Relaxed structures from a DFT study of an adlayer of NH2 on Mo/Si-terminated tetragonal MoSi2(110)

They can include metastable forms and reference structures, such as a clean host or a free molecule. Learned potentials proposed many of the starting structures, and made any amorphous part.

A slab (H32Mo28N16Si56), relaxed in rev-vdW-DF2 with the first 42 atoms held:
132
Lattice="12.0174 0 0 -6.0044 10.4182 0 0 0 22.5" pbc="T T F"
Si 10.746 0.245 6
Mo 8.155 0.744 6
Si 5.564 1.243 6
Si 3.021 1.733 6
Mo 0.43 2.232 6
Si 9.857 2.732 6
Si 7.314 3.222 6
Mo 4.723 3.721 6
Si 2.132 4.22 6
Si -0.411 4.71 6
Mo -3.002 5.209 6
Si 6.424 5.708 6
Si 3.881 6.198 6
Mo 1.29 6.697 6
Si -1.301 7.197 6
Si -3.844 7.686 6
Mo 5.583 8.186 6
Si 2.992 8.685 6
Si 0.449 9.175 6
Mo -2.142 9.674 6
Si -4.733 10.173 6
Mo 0 0 8.274
Si 9.426 0.499 8.274
Si 6.884 0.989 8.274
Mo 4.293 1.488 8.274
Si 1.702 1.988 8.274
Si -0.841 2.477 8.274
Mo 8.585 2.977 8.274
Si 5.994 3.476 8.274
Si 3.451 3.966 8.274
Mo 0.86 4.465 8.274
Si -1.731 4.964 8.274
Si 7.744 5.454 8.274
Mo 5.153 5.953 8.274
Si 2.562 6.452 8.274
Si 0.019 6.942 8.274
Mo -2.572 7.441 8.274
Si 6.854 7.941 8.274
Si 4.312 8.431 8.274
Mo 1.721 8.93 8.274
Si -0.871 9.429 8.274
Si -3.413 9.919 8.274
Mo 5.584 8.18 10.429
Mo 8.171 0.748 10.498
Mo 0.441 2.235 10.546
Si 9.837 2.733 10.531
Mo 4.721 3.704 10.506
Si -0.416 4.72 10.516
Mo -2.994 5.208 10.476
Mo 1.313 6.705 10.483
Si -1.351 7.23 10.485
Si -3.866 7.636 10.538
Mo -2.154 9.672 10.5
Si -4.74 10.165 10.51
Si 10.74 0.22 10.609
Si 3.043 1.751 10.568
Si 2.161 4.213 10.613
Si 6.443 5.663 10.644
Si 3.908 6.19 10.568
Si 3.036 8.69 10.56
Si 0.462 9.235 10.592
Si 5.587 1.231 10.665
Si 7.289 3.226 10.659
Si -0.056 7.096 12.473
Si 6.761 7.96 12.55
Mo 0.054 0.032 12.742
Mo 0.785 4.563 12.712
Si -1.787 5.054 12.716
Mo 1.841 8.925 12.737
Si -3.437 9.844 12.73
Mo 4.232 1.385 12.843
Si 1.749 1.982 12.827
Si -0.887 2.611 12.751
Mo 8.625 2.954 12.762
Mo 5.067 6 12.785
Si 2.535 6.416 12.782
Mo -2.612 7.457 12.783
Si 9.462 0.571 12.877
Si 5.896 3.587 13.066
Si 6.81 0.925 13.32
Si 3.303 3.845 13.338
Si -0.676 9.322 13.312
Si 7.482 5.958 13.835
Si 3.847 8.401 14.083
N 1.559 5.979 14.319
N 1.093 1.153 14.401
N -0.259 3.447 14.374
N 8.206 4.327 14.415
N -1.769 6.066 14.4
N -3.275 8.963 14.358
N 9.356 1.545 14.474
N 5.187 9.498 14.632
H -0.802 6.207 14.705
H 1.042 6.756 14.735
H -0.948 4.057 14.823
N 4.52 6.873 14.819
H -4.171 8.736 14.792
H 1.838 0.62 14.86
N 4.02 1.212 14.863
H 10.202 1.919 14.911
N 5.814 3.547 14.976
H 7.423 3.869 14.955
H 2.044 5.383 15.026
H 0.422 1.466 15.103
H 0.395 3.122 15.085
H 8.998 4.409 15.059
N 2.411 8.797 15.088
N -0.659 8.997 15.149
H -2.618 9.308 15.065
N 6.942 0.914 15.18
H 8.616 1.297 15.158
H 5.194 2.771 15.242
N 2.989 3.959 15.187
H -2.369 6.023 15.232
H 5.865 9.024 15.241
H 4.771 10.265 15.175
H 5.437 4.431 15.324
H 3.851 6.264 15.299
H 4.43 0.46 15.427
H 3.372 1.769 15.422
H 5.379 6.997 15.385
H -1.157 8.129 15.356
H 2.217 9.75 15.436
H 6.788 1.865 15.532
H 2.174 3.414 15.482
H 0.296 8.876 15.488
H 6.238 0.325 15.627
N 7.259 6.649 15.558
H 3.744 3.734 15.833
H 2.093 8.092 15.76
H -3.962 7.169 15.937
H 7.041 5.921 16.248

A slab (H34Mo28N17Si56), relaxed in rev-vdW-DF2 with the first 42 atoms held:
135
Lattice="12.0174 0 0 -6.0044 10.4182 0 0 0 22.5" pbc="T T F"
Si 10.746 0.245 6
Mo 8.155 0.744 6
Si 5.564 1.243 6
Si 3.021 1.733 6
Mo 0.43 2.232 6
Si 9.857 2.732 6
Si 7.314 3.222 6
Mo 4.723 3.721 6
Si 2.132 4.22 6
Si -0.411 4.71 6
Mo -3.002 5.209 6
Si 6.424 5.708 6
Si 3.881 6.198 6
Mo 1.29 6.697 6
Si -1.301 7.197 6
Si -3.844 7.686 6
Mo 5.583 8.186 6
Si 2.992 8.685 6
Si 0.449 9.175 6
Mo -2.142 9.674 6
Si -4.733 10.173 6
Mo 0 0 8.274
Si 9.426 0.499 8.274
Si 6.884 0.989 8.274
Mo 4.293 1.488 8.274
Si 1.702 1.988 8.274
Si -0.841 2.477 8.274
Mo 8.585 2.977 8.274
Si 5.994 3.476 8.274
Si 3.451 3.966 8.274
Mo 0.86 4.465 8.274
Si -1.731 4.964 8.274
Si 7.744 5.454 8.274
Mo 5.153 5.953 8.274
Si 2.562 6.452 8.274
Si 0.019 6.942 8.274
Mo -2.572 7.441 8.274
Si 6.854 7.941 8.274
Si 4.312 8.431 8.274
Mo 1.721 8.93 8.274
Si -0.871 9.429 8.274
Si -3.413 9.919 8.274
Mo 5.576 8.184 10.437
Si 5.539 1.236 10.506
Mo 0.424 2.222 10.478
Si 7.372 3.268 10.52
Mo 4.704 3.742 10.492
Mo -2.974 5.209 10.496
Si 3.879 6.186 10.527
Mo 1.312 6.711 10.548
Si -3.819 7.64 10.512
Si 2.978 8.701 10.531
Mo -2.155 9.648 10.514
Si -4.712 10.198 10.526
Si 10.756 0.261 10.553
Mo 8.156 0.739 10.57
Si 2.957 1.75 10.643
Si 9.893 2.732 10.627
Si 2.095 4.196 10.621
Si -0.399 4.672 10.586
Si -1.298 7.184 10.607
Si 0.441 9.165 10.593
Si 6.467 5.698 10.668
Si 6.009 3.41 12.515
Si 6.853 7.862 12.521
Si 4.313 8.446 12.582
Mo 4.342 1.497 12.734
Mo 6.056 10.283 12.7
Si 6.86 0.996 12.752
Mo 8.535 2.989 12.8
Si 3.419 3.853 12.817
Si -1.762 4.857 12.782
Mo 5.126 6.019 12.839
Si 2.587 6.446 12.832
Si -3.406 9.9 12.752
Si 9.587 0.578 12.872
Mo 0.831 4.52 12.864
Si -0.086 6.917 12.875
Mo -2.567 7.453 12.887
Mo 1.649 8.907 12.89
Si -0.806 9.437 12.879
Si -0.741 2.294 13.167
Si 1.958 1.378 13.921
Si 7.194 4.95 13.884
N 3.084 9.919 14.204
N 7.438 1.769 14.331
N 4.066 4.657 14.344
N -3.092 9.007 14.346
N 1.523 3.053 14.369
N -2.369 4.211 14.403
N 8.156 6.426 14.387
N -1.126 7.01 14.437
N 2.17 7.339 14.366
N 0.159 9.419 14.538
H 6.488 1.958 14.787
H 2.348 3.45 14.844
H 7.362 6.994 14.767
H -1.677 3.606 14.906
H 4.815 4.274 14.947
H 3.485 5.309 14.881
H -1.147 6.112 14.917
H 1.459 6.778 14.938
N 5.468 6.967 14.937
H 2.898 7.784 14.933
H -3.922 8.79 14.905
N 5.804 9.756 14.921
H 8.022 1.263 14.998
N 4.793 1.644 14.962
H -2.328 9.325 14.951
H 2.492 10.152 15.013
H 0.21 10.34 14.986
N -0.923 2.184 15.082
H 0.769 3.096 15.068
H 9.043 4.59 15.134
N 0.751 5.3 15.146
H -1.06 7.745 15.139
H 5.992 8.756 15.116
H 4.784 9.871 15.051
H -3.223 6.284 15.181
H 4.631 7.496 15.202
H 0.341 8.689 15.23
H 10.211 1.715 15.307
H 4.333 2.446 15.402
H 4.4 0.844 15.468
H -0.196 1.643 15.557
N 6.798 4.388 15.558
H -0.038 4.826 15.61
H 1.559 4.909 15.649
H 5.451 6.173 15.588
H -5.665 10.349 15.559
N 1.94 0.94 15.705
H 7.046 3.438 15.823
H 2.414 0.103 16.04
H 2.249 1.706 16.307
H 6.932 5.016 16.351

A slab (H34Mo28N17Si56), relaxed in rev-vdW-DF2 with the first 42 atoms held:
135
Lattice="12.0174 0 0 -6.0044 10.4182 0 0 0 22.5" pbc="T T F"
Si 10.746 0.245 6
Mo 8.155 0.744 6
Si 5.564 1.243 6
Si 3.021 1.733 6
Mo 0.43 2.232 6
Si 9.857 2.732 6
Si 7.314 3.222 6
Mo 4.723 3.721 6
Si 2.132 4.22 6
Si -0.411 4.71 6
Mo -3.002 5.209 6
Si 6.424 5.708 6
Si 3.881 6.198 6
Mo 1.29 6.697 6
Si -1.301 7.197 6
Si -3.844 7.686 6
Mo 5.583 8.186 6
Si 2.992 8.685 6
Si 0.449 9.175 6
Mo -2.142 9.674 6
Si -4.733 10.173 6
Mo 0 0 8.274
Si 9.426 0.499 8.274
Si 6.884 0.989 8.274
Mo 4.293 1.488 8.274
Si 1.702 1.988 8.274
Si -0.841 2.477 8.274
Mo 8.585 2.977 8.274
Si 5.994 3.476 8.274
Si 3.451 3.966 8.274
Mo 0.86 4.465 8.274
Si -1.731 4.964 8.274
Si 7.744 5.454 8.274
Mo 5.153 5.953 8.274
Si 2.562 6.452 8.274
Si 0.019 6.942 8.274
Mo -2.572 7.441 8.274
Si 6.854 7.941 8.274
Si 4.312 8.431 8.274
Mo 1.721 8.93 8.274
Si -0.871 9.429 8.274
Si -3.413 9.919 8.274
Si 5.546 1.245 10.506
Mo 0.422 2.225 10.479
Si 7.376 3.266 10.515
Mo 4.696 3.722 10.466
Mo -2.973 5.216 10.487
Si 3.877 6.18 10.513
Mo 1.304 6.717 10.546
Si -3.805 7.648 10.491
Mo 5.559 8.19 10.463
Si 2.984 8.684 10.532
Mo -2.146 9.655 10.521
Si -4.717 10.206 10.544
Si 10.768 0.254 10.563
Mo 8.169 0.731 10.592
Si 2.961 1.755 10.644
Si 9.896 2.739 10.629
Si 2.089 4.192 10.618
Si -0.408 4.67 10.587
Si 6.461 5.689 10.609
Si -1.296 7.188 10.601
Si 0.455 9.172 10.604
Si 6.013 3.47 12.494
Si 6.908 7.826 12.476
Mo 4.363 1.527 12.736
Mo 5.111 5.956 12.743
Si 4.356 8.423 12.736
Mo 6.075 10.3 12.732
Si 6.867 1.032 12.763
Mo 8.534 3.027 12.796
Si 3.413 3.873 12.824
Si -1.786 4.887 12.787
Si 2.549 6.405 12.804
Si -3.391 9.944 12.752
Si 9.603 0.6 12.851
Mo 0.805 4.521 12.867
Si -0.092 6.925 12.862
Mo -2.555 7.479 12.896
Mo 1.671 8.912 12.933
Si -0.804 9.476 12.878
Si -0.764 2.31 13.18
Si 2.03 1.42 13.942
Si 7.142 5.062 13.907
N 7.431 1.857 14.337
N 4.097 4.696 14.348
N 4.882 7.526 14.289
N -3.102 9.046 14.333
N 2.963 10.07 14.334
N 1.481 3.059 14.371
N -2.38 4.231 14.425
N 8.202 6.468 14.439
N -1.106 7.042 14.438
N 2.093 7.308 14.365
N 0.172 9.421 14.544
H 6.486 2.13 14.759
H 7.534 7.143 14.837
H 5.624 8.128 14.755
H 3.706 9.519 14.772
H 2.262 3.484 14.887
H -1.633 3.711 14.908
H 3.471 5.289 14.904
H -1.172 6.142 14.91
H 1.358 6.698 14.896
H -3.98 8.933 14.865
N 4.848 1.839 14.969
H 0.686 3.013 15.043
H 4.759 4.211 14.964
H 4.289 7.101 15.002
H 2.766 7.7 15.026
H -2.349 9.362 14.951
N 6.1 9.696 14.966
H 0.318 10.338 14.975
H 8.355 0.002 15.073
H 8.043 1.564 15.099
N -0.901 2.165 15.095
H -1.061 7.772 15.146
H 8.958 4.488 15.155
N 0.723 5.293 15.166
H -3.175 6.25 15.213
H 0.342 8.688 15.237
H 4.778 0.931 15.442
H -0.39 1.318 15.369
H 10.149 1.986 15.382
H 4.107 2.372 15.429
H 5.225 9.861 15.478
H -5.227 10.242 15.505
N 6.926 4.52 15.62
H -0.084 4.863 15.641
N 2.151 0.993 15.708
H 1.51 4.88 15.684
H 6.502 3.618 15.841
H 2.882 0.399 16.089
H 6.568 5.225 16.269
H 1.967 1.744 16.372

A slab (H34Mo28N17Si56), relaxed in rev-vdW-DF2 with the first 42 atoms held:
135
Lattice="12.0174 0 0 -6.0044 10.4182 0 0 0 22.5" pbc="T T F"
Si 10.746 0.245 6
Mo 8.155 0.744 6
Si 5.564 1.243 6
Si 3.021 1.733 6
Mo 0.43 2.232 6
Si 9.857 2.732 6
Si 7.314 3.222 6
Mo 4.723 3.721 6
Si 2.132 4.22 6
Si -0.411 4.71 6
Mo -3.002 5.209 6
Si 6.424 5.708 6
Si 3.881 6.198 6
Mo 1.29 6.697 6
Si -1.301 7.197 6
Si -3.844 7.686 6
Mo 5.583 8.186 6
Si 2.992 8.685 6
Si 0.449 9.175 6
Mo -2.142 9.674 6
Si -4.733 10.173 6
Mo 0 0 8.274
Si 9.426 0.499 8.274
Si 6.884 0.989 8.274
Mo 4.293 1.488 8.274
Si 1.702 1.988 8.274
Si -0.841 2.477 8.274
Mo 8.585 2.977 8.274
Si 5.994 3.476 8.274
Si 3.451 3.966 8.274
Mo 0.86 4.465 8.274
Si -1.731 4.964 8.274
Si 7.744 5.454 8.274
Mo 5.153 5.953 8.274
Si 2.562 6.452 8.274
Si 0.019 6.942 8.274
Mo -2.572 7.441 8.274
Si 6.854 7.941 8.274
Si 4.312 8.431 8.274
Mo 1.721 8.93 8.274
Si -0.871 9.429 8.274
Si -3.413 9.919 8.274
Mo 5.572 8.189 10.442
Si 10.767 0.241 10.541
Si 5.55 1.241 10.498
Mo 0.415 2.219 10.512
Si 7.371 3.275 10.509
Mo 4.7 3.737 10.488
Mo -2.975 5.221 10.492
Si 3.87 6.172 10.527
Si -3.815 7.653 10.507
Si 2.968 8.685 10.511
Mo -2.151 9.66 10.521
Mo 8.169 0.734 10.584
Si 2.968 1.751 10.64
Si 9.888 2.746 10.612
Si 2.095 4.194 10.606
Si -0.408 4.68 10.58
Si 6.46 5.695 10.644
Mo 1.304 6.707 10.555
Si -1.29 7.196 10.608
Si 0.453 9.167 10.607
Si -4.719 10.205 10.551
Si 6.022 3.461 12.504
Si 6.855 7.8 12.521
Si 4.315 8.409 12.539
Mo 4.382 1.513 12.733
Si -3.389 9.928 12.736
Si 9.581 0.61 12.816
Si 6.879 1.028 12.756
Mo 8.529 3.019 12.781
Si 3.401 3.833 12.826
Si -1.786 4.932 12.781
Mo 5.094 5.997 12.823
Si 2.512 6.378 12.832
Mo 6.049 10.23 12.792
Mo 0.789 4.49 12.859
Si -0.094 6.942 12.925
Mo -2.55 7.491 12.878
Mo 1.699 8.917 12.939
Si -0.781 9.473 12.891
Si -0.785 2.352 13.063
Si 7.154 5.039 13.92
Si 2.138 1.397 13.968
N 7.433 1.849 14.334
N 4.054 4.623 14.345
N -3.089 9.035 14.333
N 3.002 10.082 14.3
N 1.499 3.008 14.36
N -2.392 4.197 14.365
N 8.236 6.435 14.412
N -1.096 6.982 14.438
N 2.317 7.343 14.385
N 0.204 9.424 14.545
H 3.769 9.541 14.7
H 6.447 2.044 14.761
H -1.638 3.684 14.832
H 3.275 7.436 14.837
H -3.979 8.944 14.85
H 2.218 3.475 14.93
H 4.8 4.242 14.949
H 3.497 5.296 14.88
N 5.04 7.024 14.876
H 7.606 7.098 14.883
N 6.036 9.815 14.896
N 4.874 1.746 14.957
N -0.89 2.13 15.007
H 0.671 2.845 14.977
H 5.714 7.788 14.987
H -2.34 9.342 14.96
H 0.329 10.339 14.987
H 8.045 1.517 15.079
H 9.053 4.578 15.121
H -0.288 5.846 15.14
H -2.988 6.269 15.055
H 1.594 7.12 15.072
H -1.139 7.79 15.062
H 2.404 10.4 15.064
H -0.496 1.19 15.188
N 0.42 5.042 15.174
H 10.143 2.023 15.276
H 0.231 8.696 15.261
H 4.688 0.866 15.445
H 4.266 2.413 15.438
H 5.312 9.375 15.467
H -5.29 10.251 15.528
N 6.787 4.481 15.594
H 5.296 6.319 15.579
N 2.163 0.942 15.727
H -0.005 4.259 15.686
H 1.274 5.301 15.677
H 6.902 3.507 15.86
H 2.887 0.352 16.127
H 1.975 1.7 16.383
H 6.966 5.094 16.388

A slab (H34Mo28N17Si56), relaxed in rev-vdW-DF2 with the first 42 atoms held:
135
Lattice="12.0174 0 0 -6.0044 10.4182 0 0 0 22.5" pbc="T T F"
Si 10.746 0.245 6
Mo 8.155 0.744 6
Si 5.564 1.243 6
Si 3.021 1.733 6
Mo 0.43 2.232 6
Si 9.857 2.732 6
Si 7.314 3.222 6
Mo 4.723 3.721 6
Si 2.132 4.22 6
Si -0.411 4.71 6
Mo -3.002 5.209 6
Si 6.424 5.708 6
Si 3.881 6.198 6
Mo 1.29 6.697 6
Si -1.301 7.197 6
Si -3.844 7.686 6
Mo 5.583 8.186 6
Si 2.992 8.685 6
Si 0.449 9.175 6
Mo -2.142 9.674 6
Si -4.733 10.173 6
Mo 0 0 8.274
Si 9.426 0.499 8.274
Si 6.884 0.989 8.274
Mo 4.293 1.488 8.274
Si 1.702 1.988 8.274
Si -0.841 2.477 8.274
Mo 8.585 2.977 8.274
Si 5.994 3.476 8.274
Si 3.451 3.966 8.274
Mo 0.86 4.465 8.274
Si -1.731 4.964 8.274
Si 7.744 5.454 8.274
Mo 5.153 5.953 8.274
Si 2.562 6.452 8.274
Si 0.019 6.942 8.274
Mo -2.572 7.441 8.274
Si 6.854 7.941 8.274
Si 4.312 8.431 8.274
Mo 1.721 8.93 8.274
Si -0.871 9.429 8.274
Si -3.413 9.919 8.274
Si 10.722 0.247 10.486
Mo 8.175 0.753 10.51
Si 3.071 1.724 10.483
Mo 0.405 2.261 10.495
Si 9.832 2.768 10.547
Si 2.114 4.225 10.528
Mo -3.003 5.209 10.544
Si 6.435 5.714 10.515
Mo 5.594 8.163 10.51
Si 0.5 9.189 10.524
Mo -2.183 9.669 10.507
Si -4.737 10.162 10.501
Si 7.352 3.192 10.612
Mo 4.748 3.74 10.598
Si -0.415 4.72 10.627
Si 3.905 6.212 10.581
Mo 1.284 6.71 10.568
Si -1.312 7.189 10.563
Si -3.845 7.688 10.552
Si 2.987 8.683 10.582
Si 5.61 1.226 10.655
Si 1.738 1.897 12.511
Si -0.81 9.47 12.527
Mo 11.984 0.009 12.62
Si 9.411 0.481 12.72
Si -0.906 2.451 12.698
Si 3.383 3.894 12.749
Si 7.817 5.48 12.735
Mo 4.231 1.436 12.776
Si 6.056 3.396 12.767
Si 2.649 6.429 12.824
Si -0.075 6.788 12.816
Mo -2.523 7.511 12.793
Si 6.841 8.074 12.835
Si 4.257 8.518 12.821
Mo 0.967 4.375 12.85
Mo 5.172 6.063 12.898
Mo 1.751 8.853 12.932
Si -3.541 9.855 12.901
Mo 8.579 3.004 13.015
Si -1.554 4.932 13.302
Si 6.364 1.429 14.08
N -0.037 2.791 14.232
N 3.664 2.956 14.337
N 5.824 4.489 14.257
N -3.613 6.288 14.261
N 0.662 7.506 14.315
N 3.189 0.205 14.361
N 9.295 1.31 14.369
N 3.627 6.102 14.419
N 6.073 7.444 14.446
N 3.347 8.757 14.498
N 0.969 10.182 14.54
H 0.289 1.883 14.696
H 10.195 1.548 14.801
H 2.737 2.828 14.755
H 6.721 4.402 14.779
H 3.454 5.174 14.813
H 7.899 7.002 14.772
N 0.111 0.18 14.887
H 2.573 0.789 14.931
H -0.502 3.406 14.908
H 5.089 4.299 14.937
H -2.825 5.948 14.861
H 1.085 6.789 14.919
H -0.079 7.989 14.853
N -1.904 8.19 14.937
H 5.492 8.159 14.894
H 0.121 9.737 14.931
H 3.533 9.665 14.931
H -2.204 10.03 14.939
H 8.599 1.208 15.108
H 4.405 2.795 15.054
N 1.274 4.825 15.125
N -1.382 5.179 15.115
H 6.377 6.761 15.146
N 8.268 3.601 15.153
H 3.966 6.723 15.155
H 3.006 8.103 15.205
H -0.358 5.296 15.341
H -5.144 10.028 15.29
H 1.643 10.155 15.318
H 8.459 4.564 15.418
H -1.644 7.285 15.363
H -2.781 8.419 15.426
H 5.293 10.325 15.425
H 2.056 5.317 15.552
N 6.028 2.031 15.742
H 1.211 3.951 15.655
H 8.867 3.043 15.771
H -1.773 4.485 15.753
H 6.744 2.721 16.031
H 5.877 1.325 16.465

A slab (H36Mo28N18Si56), relaxed in rev-vdW-DF2 with the first 42 atoms held:
138
Lattice="12.0174 0 0 -6.0044 10.4182 0 0 0 22.5" pbc="T T F"
Si 10.746 0.245 6
Mo 8.155 0.744 6
Si 5.564 1.243 6
Si 3.021 1.733 6
Mo 0.43 2.232 6
Si 9.857 2.732 6
Si 7.314 3.222 6
Mo 4.723 3.721 6
Si 2.132 4.22 6
Si -0.411 4.71 6
Mo -3.002 5.209 6
Si 6.424 5.708 6
Si 3.881 6.198 6
Mo 1.29 6.697 6
Si -1.301 7.197 6
Si -3.844 7.686 6
Mo 5.583 8.186 6
Si 2.992 8.685 6
Si 0.449 9.175 6
Mo -2.142 9.674 6
Si -4.733 10.173 6
Mo 0 0 8.274
Si 9.426 0.499 8.274
Si 6.884 0.989 8.274
Mo 4.293 1.488 8.274
Si 1.702 1.988 8.274
Si -0.841 2.477 8.274
Mo 8.585 2.977 8.274
Si 5.994 3.476 8.274
Si 3.451 3.966 8.274
Mo 0.86 4.465 8.274
Si -1.731 4.964 8.274
Si 7.744 5.454 8.274
Mo 5.153 5.953 8.274
Si 2.562 6.452 8.274
Si 0.019 6.942 8.274
Mo -2.572 7.441 8.274
Si 6.854 7.941 8.274
Si 4.312 8.431 8.274
Mo 1.721 8.93 8.274
Si -0.871 9.429 8.274
Si -3.413 9.919 8.274
Mo -2.149 9.664 10.448
Si 10.742 0.243 10.497
Mo 8.179 0.759 10.496
Si 3.063 1.694 10.501
Mo 0.397 2.257 10.5
Si 9.832 2.775 10.546
Si 2.109 4.202 10.525
Mo -3.003 5.225 10.543
Si 6.439 5.707 10.526
Mo 1.281 6.707 10.547
Mo 5.59 8.162 10.515
Si 0.486 9.191 10.525
Si 5.62 1.228 10.64
Si 7.349 3.209 10.623
Mo 4.742 3.735 10.564
Si -0.421 4.717 10.631
Si 3.895 6.198 10.554
Si -1.318 7.205 10.573
Si -3.831 7.725 10.578
Si 2.982 8.687 10.561
Si -4.701 10.156 10.606
Si 1.758 1.764 12.529
Si -0.875 9.476 12.506
Mo 11.942 0.005 12.718
Si 9.344 0.472 12.7
Si -0.918 2.424 12.683
Si 3.377 3.873 12.714
Mo 4.254 1.438 12.756
Si 6.041 3.343 12.762
Mo 0.95 4.376 12.821
Si 7.84 5.523 12.794
Si 2.641 6.428 12.767
Si -0.068 6.769 12.788
Si 6.8 8.009 12.782
Si 4.223 8.502 12.795
Mo 5.133 6.022 12.859
Mo -2.546 7.531 12.869
Mo 1.731 8.849 12.887
Mo 8.584 3.045 12.996
Si -1.585 4.963 13.295
Si -3.951 9.595 13.978
Si 6.339 1.393 14.077
N -0.051 2.888 14.175
N 5.807 4.47 14.222
N 9.244 1.341 14.286
N 3.66 2.944 14.289
N 0.731 7.478 14.258
N 3.539 6.05 14.361
N -3.617 6.339 14.374
N 5.991 7.322 14.379
N 3.412 0.27 14.454
N 3.321 8.742 14.475
N 0.956 10.154 14.521
H 0.484 2.158 14.64
H 10.221 1.212 14.749
H 2.737 2.998 14.749
H 6.694 4.425 14.754
H 3.151 5.185 14.793
H 1.26 6.806 14.817
H 0.002 7.947 14.841
H -0.588 3.432 14.858
H 5.049 4.337 14.891
H -2.83 5.975 14.945
H -4.051 7.084 14.923
H 5.341 7.959 14.85
N -1.678 8.143 14.939
H 3.492 9.648 14.917
H 0.118 9.676 14.903
H -1.915 10.083 14.948
N 11.536 0.303 14.971
H 8.547 1.225 15.022
H 4.397 2.856 15.014
H 3.106 0.991 15.118
N 8.283 3.6 15.148
N -1.344 5.176 15.127
H 3.865 6.671 15.103
H 6.394 6.675 15.061
N 1.5 4.632 15.188
H 2.951 8.091 15.17
H -0.341 5.295 15.331
H -1.454 7.193 15.279
H 1.634 10.132 15.295
H 8.431 4.563 15.439
H 5.271 9.826 15.396
H 0.343 0.554 15.523
H -2.493 8.359 15.53
N 6.059 2.018 15.734
H 8.929 3.042 15.714
N -4.24 9.071 15.714
H 0.998 3.976 15.793
H -1.753 4.524 15.797
H 1.649 5.449 15.796
H 6.786 2.731 15.955
H 6.839 8.823 16.015
H -3.846 9.69 16.425
H 5.999 1.324 16.482

A slab (H36Mo28N18Si56), relaxed in rev-vdW-DF2 with the first 42 atoms held:
138
Lattice="12.0174 0 0 -6.0044 10.4182 0 0 0 22.5" pbc="T T F"
Si 10.746 0.245 6
Mo 8.155 0.744 6
Si 5.564 1.243 6
Si 3.021 1.733 6
Mo 0.43 2.232 6
Si 9.857 2.732 6
Si 7.314 3.222 6
Mo 4.723 3.721 6
Si 2.132 4.22 6
Si -0.411 4.71 6
Mo -3.002 5.209 6
Si 6.424 5.708 6
Si 3.881 6.198 6
Mo 1.29 6.697 6
Si -1.301 7.197 6
Si -3.844 7.686 6
Mo 5.583 8.186 6
Si 2.992 8.685 6
Si 0.449 9.175 6
Mo -2.142 9.674 6
Si -4.733 10.173 6
Mo 0 0 8.274
Si 9.426 0.499 8.274
Si 6.884 0.989 8.274
Mo 4.293 1.488 8.274
Si 1.702 1.988 8.274
Si -0.841 2.477 8.274
Mo 8.585 2.977 8.274
Si 5.994 3.476 8.274
Si 3.451 3.966 8.274
Mo 0.86 4.465 8.274
Si -1.731 4.964 8.274
Si 7.744 5.454 8.274
Mo 5.153 5.953 8.274
Si 2.562 6.452 8.274
Si 0.019 6.942 8.274
Mo -2.572 7.441 8.274
Si 6.854 7.941 8.274
Si 4.312 8.431 8.274
Mo 1.721 8.93 8.274
Si -0.871 9.429 8.274
Si -3.413 9.919 8.274
Si 10.771 0.257 10.548
Mo 8.181 0.75 10.505
Si 3.051 1.67 10.512
Mo 0.421 2.222 10.493
Si 9.821 2.752 10.547
Mo 4.743 3.737 10.542
Si 2.14 4.211 10.473
Mo 9.004 5.219 10.536
Si 6.436 5.703 10.527
Mo 1.278 6.71 10.517
Si 0.484 9.181 10.512
Mo -2.158 9.657 10.453
Si 5.614 1.234 10.629
Si 7.335 3.197 10.614
Si -0.438 4.726 10.561
Si 3.892 6.204 10.558
Si -1.32 7.198 10.581
Si -3.827 7.725 10.567
Mo 5.595 8.183 10.567
Si 2.977 8.688 10.571
Si -4.704 10.188 10.71
Si -0.858 9.467 12.484
Si 1.756 1.993 12.64
Si -0.892 2.562 12.593
Mo 0.947 4.405 12.643
Si 9.374 0.483 12.715
Mo 4.252 1.445 12.74
Si 3.389 3.912 12.706
Si 6.003 3.39 12.755
Si 7.838 5.488 12.794
Si 2.613 6.389 12.787
Si -0.074 6.726 12.794
Si 6.842 7.975 12.776
Si 4.194 8.466 12.804
Mo 5.124 6.026 12.86
Mo -2.525 7.489 12.888
Mo 1.718 8.831 12.878
Mo 11.938 0.074 12.951
Mo 8.517 3.01 12.983
Si -1.528 4.815 13.32
Si 6.389 1.389 14.017
Si -3.798 9.428 14.017
N 5.834 4.491 14.226
N 9.232 1.376 14.321
N 1.058 1.525 14.258
N 3.683 2.965 14.296
N -3.595 6.267 14.346
N 0.752 7.397 14.263
N 5.991 7.395 14.344
N 3.524 0.196 14.44
N 3.555 6.059 14.405
N 3.244 8.671 14.406
N 0.958 10.135 14.521
H 10.145 1.618 14.716
H 0.497 2.262 14.688
H 2.771 2.751 14.708
H 6.788 4.323 14.762
H 3.36 5.16 14.841
H 1.203 6.631 14.801
H 5.539 8.209 14.836
H 5.09 4.371 14.914
N 1.194 4.517 14.934
H -2.862 5.819 14.931
H 7.954 6.956 14.936
H 0.058 7.885 14.864
H 3.529 9.49 14.932
H 0.132 9.654 14.918
H -1.788 9.962 14.853
H 1.549 1.026 15.001
H 4.428 2.82 15.005
H 6.386 6.746 15.027
N -1.65 8.023 14.988
H 8.578 1.198 15.086
N 8.131 3.663 15.125
N -1.399 4.957 15.133
H 3.95 6.68 15.113
H 2.925 7.958 15.06
H 3.313 0.861 15.196
N 5.417 10.041 15.158
H 2.105 4.297 15.342
H -1.398 7.079 15.308
H 1.65 10.098 15.283
H 0.578 3.879 15.445
H -0.453 5.292 15.374
H 10.597 0.126 15.496
H 8.733 4.372 15.529
H -1.514 4.059 15.61
H -2.459 8.195 15.598
H 0.138 0.06 15.719
N 5.974 1.927 15.71
H 8.246 2.86 15.748
N -4.146 9.01 15.752
H -5.116 8.896 16.043
H 6.456 2.739 16.1
H 5.897 1.198 16.421
H -3.635 9.509 16.481
